Relaxed structures: Fm-3m TaN(100) on Pnma YF3(010)

8 cells of TaN(100) on 3 of YF3(010), with [011] along [100]; the film is strained by +4.9% and +2.6% in the plane and −1.3% along its normal. The learned potential PET-MAD placed the film on the substrate, for up to three pairs of terminations. DFT then relaxed up to 6 Å on each side of the interface, with the rest of the substrate held and the rest of the film rigid, and the same atoms of each slab alone.

The interface (108 F, 48 N, 48 Ta and 36 Y atoms), relaxed in r2SCAN+rVV10:
240
Lattice="0 6.3697 0 -13.0189 0 0 0 0 46.08" pbc="T T F"
F -9.278 1.006 6.749
F -4.939 1.006 6.749
F -0.599 1.006 6.749
F -10.25 4.191 6.749
F -5.91 4.191 6.749
F -1.571 4.191 6.749
F -11.294 0.131 7.974
F -6.954 0.131 7.974
F -2.614 0.131 7.974
Y -10.507 2.375 8.018
Y -6.168 2.375 8.018
Y -1.828 2.375 8.018
F -12.57 3.318 7.974
F -8.231 3.318 7.974
F -3.891 3.318 7.974
Y -9.02 5.559 8.017
Y -4.68 5.559 8.017
Y -0.341 5.559 8.017
F -9.229 1.052 9.334
F -4.889 1.052 9.334
F -0.55 1.052 9.334
F -10.299 4.237 9.335
F -5.959 4.237 9.335
F -1.619 4.237 9.335
F -11.368 2.14 10.168
F -7.028 2.14 10.168
F -2.689 2.14 10.168
F -12.499 5.327 10.168
F -8.159 5.327 10.168
F -3.819 5.327 10.168
Y -12.746 0.836 11.461
Y -8.407 0.836 11.461
Y -4.067 0.836 11.461
F -9.048 3.051 11.469
F -4.709 3.051 11.469
F -0.369 3.051 11.469
Y -11.126 4.021 11.461
Y -6.786 4.021 11.461
Y -2.446 4.021 11.461
F -10.478 6.234 11.47
F -6.138 6.234 11.47
F -1.799 6.234 11.47
F -11.36 2.127 12.749
F -7.02 2.127 12.749
F -2.68 2.127 12.749
F -12.508 5.311 12.749
F -8.169 5.311 12.749
F -3.829 5.311 12.749
F -9.19 1.058 13.611
F -4.85 1.058 13.611
F -0.511 1.058 13.611
F -10.338 4.243 13.611
F -5.999 4.243 13.611
F -1.659 4.243 13.611
F -11.218 0.134 14.889
F -6.879 0.134 14.889
F -2.539 0.134 14.889
Y -10.578 2.351 14.889
Y -6.238 2.351 14.889
Y -1.898 2.351 14.889
F -12.65 3.319 14.889
F -8.31 3.319 14.889
F -3.97 3.319 14.889
Y -8.951 5.535 14.889
Y -4.611 5.535 14.889
Y -0.272 5.535 14.889
F -9.19 1.058 16.166
F -4.85 1.058 16.166
F -0.511 1.058 16.166
F -10.338 4.243 16.166
F -5.999 4.243 16.166
F -1.659 4.243 16.166
F -11.36 2.127 17.029
F -7.02 2.127 17.029
F -2.68 2.127 17.029
F -12.508 5.311 17.029
F -8.169 5.311 17.029
F -3.829 5.311 17.029
Y -12.747 0.834 18.306
Y -8.408 0.834 18.306
Y -4.068 0.834 18.306
F -9.049 3.051 18.306
F -4.709 3.051 18.306
F -0.369 3.051 18.306
Y -11.121 4.019 18.306
Y -6.781 4.019 18.306
Y -2.441 4.019 18.306
F -10.48 6.236 18.306
F -6.14 6.236 18.306
F -1.801 6.236 18.306
F -11.36 2.127 19.584
F -7.02 2.127 19.584
F -2.68 2.127 19.584
F -12.508 5.311 19.584
F -8.169 5.311 19.584
F -3.829 5.311 19.584
F -9.19 1.058 20.446
F -4.85 1.058 20.446
F -0.511 1.058 20.446
F -10.338 4.243 20.446
F -5.999 4.243 20.446
F -1.659 4.243 20.446
F -11.219 0.124 21.696
F -2.526 0.131 21.698
F -6.918 0.159 21.702
Y -6.254 2.337 21.689
Y -1.87 2.349 21.748
Y -10.601 2.359 21.735
F -12.653 3.312 21.691
F -8.328 3.323 21.705
F -3.926 3.337 21.718
Y -8.978 5.544 21.744
Y -4.589 5.525 21.69
Y -0.255 5.544 21.735
F -4.794 1.075 22.908
F -6.05 4.274 22.887
F -0.547 0.974 23.039
F -9.388 1.073 23.145
F -10.313 4.17 23.05
F -1.482 4.236 23.138
F -7.118 2.092 23.771
F -3.73 5.274 23.793
F -11.608 2.151 23.885
F -2.632 2.243 23.896
F -12.316 5.308 23.896
F -8.19 5.455 23.854
F -4.826 3.051 24.895
Y -6.759 4.053 24.949
F -6.005 6.232 24.947
Y -4.074 0.852 24.988
F -8.947 3.256 25.123
F -1.894 0.055 25.154
Y -12.675 0.628 25.334
Y -8.5 0.923 25.267
Y -11.167 3.836 25.272
Y -2.341 4.077 25.254
F -10.41 5.855 25.603
F -0.46 2.612 25.737
F -10.628 1.837 26.066
F -0.242 4.969 26.106
F -6.916 2.193 26.243
F -3.863 5.311 26.295
F -7.783 5.421 26.306
F -3.166 2.295 26.386
N -12.088 0.578 27.837
N -11.712 3.793 27.918
N -8.728 0.821 27.992
N -5.508 0.543 28.073
N -2.018 0.689 28.306
Ta -10.43 2.095 28.345
N -5.449 3.754 28.323
N -2.108 3.892 28.27
Ta -3.818 2.088 28.441
Ta -6.821 2.158 28.408
Ta -0.431 2.263 28.411
N -8.722 3.911 28.372
Ta -0.337 5.214 28.386
Ta -7.356 5.547 28.429
Ta -10.317 5.599 28.384
Ta -3.779 5.718 28.418
Ta -8.694 0.566 30.34
Ta -11.946 0.796 30.259
Ta -11.959 3.801 30.298
Ta -5.439 0.76 30.367
N -10.2 2.341 30.413
N -7.248 2.277 30.434
N -3.974 5.341 30.443
N -10.457 5.4 30.426
N -0.399 5.586 30.449
Ta -2.194 0.552 30.46
N -0.671 2.231 30.461
N -3.576 2.385 30.461
Ta -5.434 3.609 30.507
Ta -8.671 4.072 30.501
Ta -2.086 4.112 30.452
N -6.839 5.388 30.454
N -11.99 0.666 32.481
N -8.459 0.666 32.528
N -11.706 3.861 32.492
N -5.526 0.615 32.55
N -1.912 0.706 32.599
Ta -10.251 2.049 32.625
Ta -3.729 2.037 32.587
Ta -6.979 2.395 32.581
Ta -0.416 2.444 32.627
N -8.804 3.798 32.609
N -2.249 3.817 32.592
N -5.184 3.861 32.617
Ta -7.007 5.23 32.591
Ta -0.424 5.283 32.607
Ta -10.234 5.606 32.614
Ta -3.687 5.617 32.602
Ta -12.097 0.691 34.703
Ta -8.842 0.691 34.703
Ta -5.587 0.691 34.703
Ta -2.333 0.691 34.703
N -10.493 2.288 34.74
N -7.238 2.288 34.74
N -3.983 2.288 34.74
N -0.729 2.288 34.74
Ta -12.097 3.875 34.703
Ta -8.842 3.875 34.703
Ta -5.587 3.875 34.703
Ta -2.333 3.875 34.703
N -10.493 5.473 34.74
N -7.238 5.473 34.74
N -3.983 5.473 34.74
N -0.729 5.473 34.74
N -11.765 0.701 36.832
N -8.511 0.701 36.832
N -5.256 0.701 36.832
N -2.001 0.701 36.832
N -11.765 3.886 36.832
N -8.511 3.886 36.832
N -5.256 3.886 36.832
N -2.001 3.886 36.832
Ta -10.155 2.284 36.938
Ta -6.9 2.284 36.938
Ta -3.645 2.284 36.938
Ta -0.391 2.284 36.938
Ta -10.155 5.469 36.938
Ta -6.9 5.469 36.938
Ta -3.645 5.469 36.938
Ta -0.391 5.469 36.938
Ta -12.051 0.674 38.882
Ta -8.797 0.674 38.882
Ta -5.542 0.674 38.882
Ta -2.287 0.674 38.882
Ta -12.051 3.859 38.882
Ta -8.797 3.859 38.882
Ta -5.542 3.859 38.882
Ta -2.287 3.859 38.882
N -10.394 2.274 39.176
N -7.14 2.274 39.176
N -3.885 2.274 39.176
N -0.63 2.274 39.176
N -10.394 5.459 39.176
N -7.14 5.459 39.176
N -3.885 5.459 39.176
N -0.63 5.459 39.176

The strained slab of Fm-3m TaN(100) alone (48 N and 48 Ta atoms), relaxed in r2SCAN+rVV10:
96
Lattice="0 6.3697 0 -13.0189 0 0 0 0 25.6" pbc="T T F"
N -11.964 0.6 7.126
N -8.658 0.648 7.164
N -5.491 0.555 7.188
N -2.142 0.948 7.197
N -5.649 3.746 7.421
N -8.849 3.885 7.369
Ta -6.956 2.019 7.54
Ta -0.324 2.19 7.538
N -11.944 3.837 7.456
N -2.26 4.157 7.455
Ta -10.333 2.077 7.556
Ta -3.993 2.201 7.569
Ta -7.28 5.329 7.571
Ta -10.341 5.576 7.552
Ta -0.715 5.689 7.57
Ta -3.688 5.801 7.56
Ta -8.749 0.561 9.496
Ta -2.221 0.702 9.521
Ta -12.015 0.848 9.496
Ta -5.476 0.827 9.508
N -7.319 2.283 9.544
N -0.808 2.411 9.534
N -4.073 5.399 9.548
N -10.207 2.348 9.592
N -3.657 2.47 9.573
Ta -12.008 3.709 9.643
Ta -5.553 3.709 9.641
Ta -8.739 4.077 9.577
Ta -2.219 4.2 9.633
N -10.562 5.432 9.572
N -6.918 5.505 9.591
N -0.392 5.466 9.568
N -5.568 0.641 11.68
N -12.052 0.707 11.676
N -8.465 0.698 11.672
N -1.967 0.755 11.696
Ta -3.799 2.088 11.731
Ta -6.994 2.406 11.717
Ta -0.504 2.479 11.718
N -8.795 3.834 11.72
N -2.328 3.857 11.745
Ta -7.023 5.285 11.749
Ta -0.501 5.33 11.737
Ta -3.735 5.666 11.746
Ta -10.235 2.068 11.773
N -11.722 3.894 11.752
N -5.213 3.912 11.752
Ta -10.231 5.637 11.752
Ta -12.13 0.732 13.842
Ta -8.875 0.732 13.842
Ta -5.62 0.732 13.842
Ta -2.366 0.732 13.842
Ta -12.13 3.917 13.842
Ta -8.875 3.917 13.842
Ta -5.62 3.917 13.842
Ta -2.366 3.917 13.842
N -10.526 2.33 13.88
N -7.271 2.33 13.88
N -4.016 2.33 13.88
N -0.762 2.33 13.88
N -10.526 5.515 13.88
N -7.271 5.515 13.88
N -4.016 5.515 13.88
N -0.762 5.515 13.88
N -11.799 0.743 15.972
N -8.544 0.743 15.972
N -5.289 0.743 15.972
N -2.034 0.743 15.972
N -11.799 3.928 15.972
N -8.544 3.928 15.972
N -5.289 3.928 15.972
N -2.034 3.928 15.972
Ta -10.188 2.326 16.077
Ta -6.933 2.326 16.077
Ta -3.678 2.326 16.077
Ta -0.424 2.326 16.077
Ta -10.188 5.511 16.077
Ta -6.933 5.511 16.077
Ta -3.678 5.511 16.077
Ta -0.424 5.511 16.077
Ta -12.085 0.716 18.021
Ta -8.83 0.716 18.021
Ta -5.575 0.716 18.021
Ta -2.32 0.716 18.021
Ta -12.085 3.901 18.021
Ta -8.83 3.901 18.021
Ta -5.575 3.901 18.021
Ta -2.32 3.901 18.021
N -10.427 2.316 18.315
N -7.173 2.316 18.315
N -3.918 2.316 18.315
N -0.663 2.316 18.315
N -10.427 5.501 18.315
N -7.173 5.501 18.315
N -3.918 5.501 18.315
N -0.663 5.501 18.315
